Relaxed point defects in Cu2GeSe3 (Imm2)

Each is one defect in a periodic cell, named by the atoms that it adds and removes. Nearby atoms may have rearranged, and its site needn't be the most stable one. Unless it was free, the lattice is the bulk crystal's, which may come from another functional.

One Cu vacancy (Cu15Ge8Se24), relaxed in r2SCAN:
47
Lattice="7.9724 0 -5.5372 -15.9448 0 0 0 11.7275 0" pbc="T T T"
Cu -7.972 7.746 -5.496
Ge -3.99 0.012 -5.376
Ge 0 0.016 -5.374
Ge 3.99 0.012 -5.376
Ge -7.972 0.004 -5.331
Se -7.972 2.032 -4.18
Se -3.983 2.007 -4.077
Se 0 2.002 -4.063
Se 3.983 2.007 -4.077
Se -7.972 5.763 -4.127
Se -4.004 5.851 -4.136
Se 0 5.869 -4.124
Se 4.004 5.851 -4.136
Se -7.972 9.696 -4.089
Se -3.986 9.737 -4.084
Se 0 9.741 -4.085
Se 3.986 9.737 -4.084
Cu -9.916 1.978 -2.816
Cu -6.029 1.978 -2.816
Cu -9.962 9.766 -2.768
Cu -5.983 9.766 -2.768
Cu -1.992 9.761 -2.761
Cu 1.992 9.761 -2.761
Cu -2.002 2.028 -2.729
Cu 2.002 2.028 -2.729
Ge -2.01 5.819 -2.593
Ge 2.01 5.819 -2.593
Ge -9.929 5.87 -2.626
Ge -6.016 5.87 -2.626
Se -13.958 0.005 -1.35
Se -9.963 0.019 -1.366
Se -5.982 0.019 -1.366
Se -1.987 0.005 -1.35
Se -14.05 3.904 -1.263
Se -9.971 3.874 -1.322
Se -5.974 3.874 -1.322
Se -1.895 3.904 -1.263
Se -13.967 7.842 -1.324
Se -1.978 7.842 -1.324
Se -9.976 7.857 -1.311
Se -5.969 7.857 -1.311
Cu -12.004 3.888 -0.06
Cu -3.941 3.888 -0.06
Cu -7.972 3.899 -0.003
Cu -11.978 7.822 0
Cu -7.972 7.831 -0.007
Cu -3.967 7.822 0

Ni in place of one Cu atom (Cu15Ge8NiSe24, charge +1, atomic moments summing to 1.8 μB), loosely relaxed in r2SCAN:
48
Lattice="7.9724 0 -5.5372 -7.9724 0 -5.5372 0 11.7275 0" pbc="T T T"
Ni -0.035 3.83 -11.041
Ge 0.015 11.695 -10.935
Se -0.008 5.84 -9.741
Se 0.044 1.961 -9.595
Se -0.014 9.726 -9.611
Cu -1.973 1.977 -8.297
Cu 2.032 1.964 -8.267
Cu -2.009 9.753 -8.301
Cu 1.978 9.757 -8.309
Ge -2.026 5.845 -8.157
Ge 2.01 5.844 -8.157
Se 5.969 0.006 -6.902
Se 5.997 3.914 -6.854
Se -1.977 7.84 -6.872
Se 1.979 7.845 -6.878
Se -5.976 7.876 -6.856
Se 5.968 7.883 -6.852
Se -5.95 11.721 -6.909
Se -1.976 11.723 -6.92
Se 1.991 11.712 -6.904
Se -6.041 3.887 -6.825
Se -2.023 3.869 -6.848
Se 1.993 3.872 -6.84
Cu -3.979 7.84 -5.557
Cu -4.025 3.883 -5.535
Cu -0.023 3.891 -5.541
Cu 3.992 3.896 -5.537
Cu 0.006 7.839 -5.542
Cu 3.97 7.829 -5.55
Ge -3.959 0.001 -5.366
Ge 0.007 11.722 -5.374
Ge 3.983 11.723 -5.363
Se -3.989 5.871 -4.165
Se -0.015 5.87 -4.16
Se -3.964 1.999 -4.069
Se 0.019 1.991 -4.09
Se 4.003 1.999 -4.078
Se 3.946 5.865 -4.144
Se -3.994 9.731 -4.093
Se -0.013 9.737 -4.085
Se 3.979 9.724 -4.089
Cu -2.013 9.781 -2.776
Cu 1.981 9.769 -2.788
Cu -1.964 1.983 -2.749
Cu 2.009 1.976 -2.75
Ge -1.998 5.917 -2.631
Ge 1.961 5.897 -2.609
Cu -0.004 7.839 -0.01

Ni in place of one Cu atom (Cu15Ge8NiSe24, charge +3, atomic moments summing to 1.8 μB), loosely relaxed in r2SCAN:
48
Lattice="7.9724 0 -5.5372 -7.9724 0 -5.5372 0 11.7275 0" pbc="T T T"
Ni -0.032 3.831 -11.034
Ge 0.003 11.697 -10.943
Se -0.009 5.854 -9.747
Se 0.041 1.96 -9.604
Se -0.017 9.731 -9.606
Cu -1.968 1.981 -8.298
Cu 2.033 1.977 -8.276
Cu -2.016 9.739 -8.302
Cu 1.98 9.746 -8.303
Ge -2.025 5.842 -8.172
Ge 2 5.845 -8.169
Se 5.962 0 -6.907
Se -2.025 3.867 -6.853
Se -1.962 7.841 -6.874
Se 1.991 7.847 -6.875
Se -5.962 11.717 -6.909
Se -1.989 11.724 -6.918
Se 1.98 11.721 -6.905
Se -6.05 3.89 -6.826
Se 1.989 3.87 -6.844
Se 5.998 3.909 -6.846
Se -5.957 7.869 -6.846
Se 5.987 7.878 -6.842
Cu -3.954 7.847 -5.55
Cu 3.983 7.847 -5.551
Cu -4.025 3.877 -5.54
Cu -0.024 3.878 -5.539
Cu 3.987 3.879 -5.534
Cu -7.957 7.865 -5.545
Cu 0.018 7.854 -5.543
Ge -3.972 0.006 -5.375
Ge -0.004 0 -5.379
Ge 3.975 0.004 -5.371
Se -3.991 5.867 -4.157
Se -0.017 5.872 -4.156
Se 3.95 5.866 -4.153
Se -3.958 2.005 -4.07
Se 0.023 1.997 -4.083
Se 4.001 2.003 -4.069
Se -3.996 9.727 -4.091
Se -0.017 9.73 -4.082
Se 3.967 9.725 -4.089
Cu 1.973 9.74 -2.776
Cu -2.016 9.75 -2.766
Cu -1.962 1.992 -2.745
Cu 2.01 1.984 -2.74
Ge -2.001 5.91 -2.633
Ge 1.967 5.893 -2.624

Ni in place of one Cu atom (Cu15Ge8NiSe24, atomic moments summing to 0.9 μB), relaxed in r2SCAN:
48
Lattice="7.9724 0 -5.5372 -7.9724 0 -5.5372 0 11.7275 0" pbc="T T T"
Ni -0.01 3.885 -11.003
Ge 0.016 11.713 -10.909
Se -0.026 5.854 -9.705
Se 0.036 2.005 -9.62
Se -0.005 9.715 -9.626
Cu -1.967 1.985 -8.302
Cu 2.017 1.976 -8.28
Cu -1.999 9.759 -8.308
Cu 1.98 9.767 -8.311
Ge -2.011 5.876 -8.132
Ge 1.979 5.864 -8.143
Se -1.984 0.005 -6.924
Se 6.057 3.865 -6.852
Se -5.986 7.86 -6.863
Se 1.992 7.866 -6.86
Se 5.968 7.867 -6.864
Se -5.967 11.721 -6.916
Se 1.998 11.726 -6.912
Se 5.982 11.726 -6.907
Se -6.074 3.838 -6.849
Se -2.04 3.879 -6.843
Se 2.008 3.88 -6.836
Se -2.002 7.87 -6.841
Cu -0.023 3.898 -5.552
Cu 4.03 3.904 -5.557
Cu -4.057 3.886 -5.545
Cu -4.003 7.825 -5.534
Cu 0.004 7.828 -5.543
Cu 3.983 7.814 -5.537
Ge -3.974 0.008 -5.376
Ge 0.007 0 -5.378
Ge 3.997 0 -5.369
Se -0.016 5.865 -4.155
Se -3.971 1.998 -4.08
Se 0.018 1.994 -4.099
Se 4.013 2.002 -4.093
Se -4.014 5.858 -4.145
Se 3.972 5.854 -4.133
Se -3.996 9.738 -4.095
Se -0.009 9.737 -4.09
Se 3.984 9.727 -4.091
Cu -1.969 1.97 -2.771
Cu 2.017 1.961 -2.782
Cu -2.009 9.774 -2.78
Cu 1.985 9.762 -2.784
Ge -1.999 5.872 -2.612
Ge 1.965 5.859 -2.602
Cu -0.01 7.818 -0.014
